Relaxed structures: Fm-3m Pd(100) on Cmc21 MoP2(111)

14 cells of Pd(100) on 3 of MoP2(111), with [03-1] along [10-1]; the film is strained by +0.0% and −4.2% in the plane and +3.2% along its normal. The learned potential PET-MAD placed the film on the substrate, for up to three pairs of terminations. DFT then relaxed up to 6 Å on each side of the interface, with the rest of the substrate held and the rest of the film rigid, and the same atoms of each slab alone.

The interface (Mo30P60Pd84), relaxed in r2SCAN+rVV10:
174
Lattice="0.857 5.8416 0 -17.4298 0 0 0 0 38.4" pbc="T T F"
P -14.416 1.026 7.462
P -8.606 1.026 7.462
P -2.796 1.026 7.462
Mo -14.302 3.263 8.019
Mo -8.492 3.263 8.019
Mo -2.682 3.263 8.019
P -12.2 4.483 8.299
P -6.39 4.483 8.299
P -0.58 4.483 8.299
P -15.079 5.564 8.358
P -9.269 5.564 8.358
P -3.459 5.564 8.358
Mo -12.333 0.909 8.703
Mo -6.523 0.909 8.703
Mo -0.713 0.909 8.703
P -16.592 2.858 8.741
P -10.782 2.858 8.741
P -4.972 2.858 8.741
P -13.678 2.503 10.081
P -7.868 2.503 10.081
P -2.058 2.503 10.081
Mo -13.493 4.959 10.409
Mo -7.683 4.959 10.409
Mo -1.873 4.959 10.409
P -12.155 0.139 10.939
P -6.345 0.139 10.939
P -0.535 0.139 10.939
P -15.1 1.331 11.197
P -9.29 1.331 11.197
P -3.48 1.331 11.197
Mo -11.477 2.531 11.212
Mo -5.667 2.531 11.212
Mo 0.143 2.531 11.212
P -15.698 4.42 11.416
P -9.888 4.42 11.416
P -4.078 4.42 11.416
P -12.793 4.088 12.61
P -6.984 4.088 12.61
P -1.174 4.088 12.61
Mo -13.482 0.7 12.981
Mo -7.672 0.7 12.981
Mo -1.862 0.7 12.981
P -17.113 1.738 13.548
P -11.303 1.738 13.548
P -5.493 1.738 13.548
P -14.207 2.952 13.769
P -8.397 2.952 13.769
P -2.587 2.952 13.769
Mo -16.424 4.115 13.793
Mo -10.614 4.115 13.793
Mo -4.805 4.115 13.793
P -15.699 0.187 14.025
P -9.89 0.187 14.025
P -4.08 0.187 14.025
P -11.94 5.667 15.193
P -6.13 5.675 15.208
P -0.318 5.67 15.203
Mo -12.623 2.268 15.558
Mo -6.816 2.272 15.585
Mo -1.005 2.264 15.58
P -16.265 3.303 16.139
P -10.43 3.316 16.117
P -4.644 3.322 16.148
P -13.346 4.515 16.355
P -7.542 4.535 16.377
P -1.727 4.528 16.368
Mo -15.583 5.657 16.385
Mo -9.78 5.689 16.37
Mo -3.974 5.692 16.391
P -14.86 1.724 16.59
P -9.035 1.745 16.577
P -3.239 1.746 16.608
P -11.948 1.446 17.808
P -0.287 1.446 17.881
P -6.134 1.482 17.891
Mo -11.76 3.835 18.096
Mo -0.169 3.856 18.138
Mo -5.987 3.892 18.158
P -3.785 4.898 18.745
P -15.373 4.788 18.766
P -9.652 4.985 18.809
P -13.362 0.199 18.904
Mo -15.526 1.33 18.913
Mo -9.796 1.526 18.873
Mo -3.957 1.456 18.922
P -7.651 0.325 19.021
P -1.783 0.27 18.965
P -13.912 3.203 19.122
P -2.35 3.325 19.124
P -8.168 3.397 19.168
Pd -11.542 0.457 20.731
Pd -0.123 1.397 20.735
Pd -6.196 2.124 20.66
Pd -12.389 3.028 20.86
Pd -9.79 3.752 20.886
Pd -7.053 4.627 20.889
Pd -4.463 5.484 20.851
Pd -1.04 3.828 20.957
Pd -15.947 4.748 20.965
Pd -13.335 5.571 20.987
Pd -2.691 0.484 21.087
Pd -8.764 1.284 21.134
Pd -3.662 2.976 21.084
Pd -15.008 2.303 21.166
Pd -10.642 2.151 22.945
Pd -11.483 4.676 22.946
Pd -15.888 0.532 23.032
Pd -7.06 0.471 22.997
Pd -4.537 1.309 23.007
Pd -13.194 1.352 22.98
Pd -1.875 2.176 23.049
Pd -16.753 3.037 23.038
Pd -7.965 3.003 22.993
Pd -5.386 3.81 22.982
Pd -8.913 5.469 22.962
Pd -0.162 5.527 23.049
Pd -14.07 3.908 23.061
Pd -2.781 4.675 23.052
Pd -11.47 0.5 25.006
Pd -2.775 0.512 25.042
Pd -8.873 1.329 24.991
Pd -14.952 2.182 25.015
Pd -6.264 2.169 25.024
Pd -12.338 3.012 25.016
Pd -3.659 3 25.029
Pd -9.746 3.831 24.998
Pd -1.037 3.851 25.045
Pd -15.838 4.681 25.044
Pd -7.14 4.676 25.005
Pd -13.212 5.533 25.032
Pd -4.53 5.5 25.038
Pd -0.147 1.348 25.051
Pd -15.836 0.506 27.032
Pd -7.121 0.506 27.032
Pd -13.224 1.341 27.032
Pd -4.509 1.341 27.032
Pd -10.611 2.175 27.032
Pd -1.897 2.175 27.032
Pd -16.714 3.01 27.032
Pd -7.999 3.01 27.032
Pd -14.101 3.844 27.032
Pd -5.387 3.844 27.032
Pd -11.489 4.679 27.032
Pd -2.774 4.679 27.032
Pd -8.877 5.513 27.032
Pd -0.162 5.513 27.032
Pd -11.482 0.501 29.032
Pd -2.768 0.501 29.032
Pd -8.87 1.335 29.032
Pd -0.155 1.335 29.032
Pd -14.973 2.17 29.032
Pd -6.258 2.17 29.032
Pd -12.36 3.005 29.032
Pd -3.645 3.005 29.032
Pd -9.748 3.839 29.032
Pd -1.033 3.839 29.032
Pd -15.85 4.674 29.032
Pd -7.135 4.674 29.032
Pd -13.238 5.508 29.032
Pd -4.523 5.508 29.032
Pd -15.841 0.502 31.022
Pd -7.126 0.502 31.022
Pd -13.229 1.336 31.022
Pd -4.514 1.336 31.022
Pd -10.616 2.171 31.022
Pd -1.902 2.171 31.022
Pd -16.719 3.005 31.022
Pd -8.004 3.005 31.022
Pd -14.107 3.84 31.022
Pd -5.392 3.84 31.022
Pd -11.494 4.674 31.022
Pd -2.779 4.674 31.022
Pd -8.882 5.509 31.022
Pd -0.167 5.509 31.022

The strained slab of Fm-3m Pd(100) alone (Pd84), relaxed in r2SCAN+rVV10:
84
Lattice="0.857 5.8416 0 -17.4298 0 0 0 0 23.04" pbc="T T F"
Pd -11.539 0.5 6.534
Pd -2.812 0.505 6.533
Pd -8.927 1.335 6.533
Pd -0.198 1.339 6.534
Pd -15.015 2.174 6.533
Pd -6.313 2.17 6.535
Pd -12.404 3.008 6.534
Pd -3.702 3.004 6.533
Pd -9.792 3.843 6.534
Pd -1.09 3.838 6.533
Pd -15.908 4.672 6.534
Pd -7.181 4.677 6.534
Pd -13.295 5.507 6.534
Pd -4.568 5.511 6.534
Pd -15.89 0.502 8.516
Pd -7.176 0.502 8.517
Pd -13.278 1.336 8.516
Pd -4.563 1.337 8.517
Pd -10.666 2.171 8.516
Pd -1.951 2.171 8.517
Pd -16.768 3.005 8.517
Pd -8.053 3.006 8.516
Pd -14.156 3.84 8.517
Pd -5.441 3.84 8.516
Pd -11.544 4.675 8.517
Pd -2.829 4.675 8.516
Pd -8.931 5.509 8.517
Pd -0.216 5.509 8.516
Pd -11.534 0.502 10.513
Pd -2.817 0.502 10.513
Pd -8.922 1.336 10.513
Pd -0.205 1.337 10.513
Pd -15.022 2.171 10.513
Pd -6.309 2.171 10.513
Pd -12.41 3.006 10.513
Pd -3.697 3.005 10.513
Pd -9.798 3.84 10.513
Pd -1.085 3.84 10.513
Pd -15.902 4.674 10.513
Pd -7.185 4.675 10.513
Pd -13.29 5.508 10.513
Pd -4.573 5.509 10.513
Pd -15.891 0.501 12.515
Pd -7.176 0.501 12.515
Pd -13.279 1.336 12.515
Pd -4.564 1.336 12.515
Pd -10.666 2.17 12.515
Pd -1.951 2.17 12.515
Pd -16.769 3.005 12.515
Pd -8.054 3.005 12.515
Pd -14.156 3.839 12.515
Pd -5.441 3.839 12.515
Pd -11.544 4.674 12.515
Pd -2.829 4.674 12.515
Pd -8.931 5.508 12.515
Pd -0.217 5.508 12.515
Pd -11.537 0.496 14.515
Pd -2.822 0.496 14.515
Pd -8.925 1.33 14.515
Pd -0.21 1.33 14.515
Pd -15.027 2.165 14.515
Pd -6.312 2.165 14.515
Pd -12.415 2.999 14.515
Pd -3.7 2.999 14.515
Pd -9.803 3.834 14.515
Pd -1.088 3.834 14.515
Pd -15.905 4.668 14.515
Pd -7.19 4.668 14.515
Pd -13.293 5.503 14.515
Pd -4.578 5.503 14.515
Pd -15.896 0.497 16.505
Pd -7.181 0.497 16.505
Pd -13.284 1.331 16.505
Pd -4.569 1.331 16.505
Pd -10.671 2.166 16.505
Pd -1.956 2.166 16.505
Pd -16.774 3 16.505
Pd -8.059 3 16.505
Pd -14.161 3.835 16.505
Pd -5.446 3.835 16.505
Pd -11.549 4.669 16.505
Pd -2.834 4.669 16.505
Pd -8.936 5.504 16.505
Pd -0.222 5.504 16.505
